Relaxed surfaces of Cs2RaO2 (R-3m)

Miller indices refer to the conventional cell with roughly a = 4.1 Å, c = 29.7 Å. A slab's termination, or an adsorbate's site, needn't be the most stable one. Unless it was free, the lattice is the bulk crystal's, which may come from another functional.

A (0001) slab (4 Cs, 4 O and 2 Ra atoms), relaxed in r2SCAN+rVV10:
10
Lattice="4.0555 0 0 -2.0277 3.5122 0 0 0 32.7585" pbc="T T F"
Cs 0 0 8.177
O 2.028 1.171 9.75
Ra 0 2.341 11.371
O 0 0 12.991
Cs 2.028 1.171 14.558
Cs 0 2.341 18.2
O 0 0 19.768
Ra 2.028 1.171 21.387
O 0 2.341 23.009
Cs 0 0 24.581
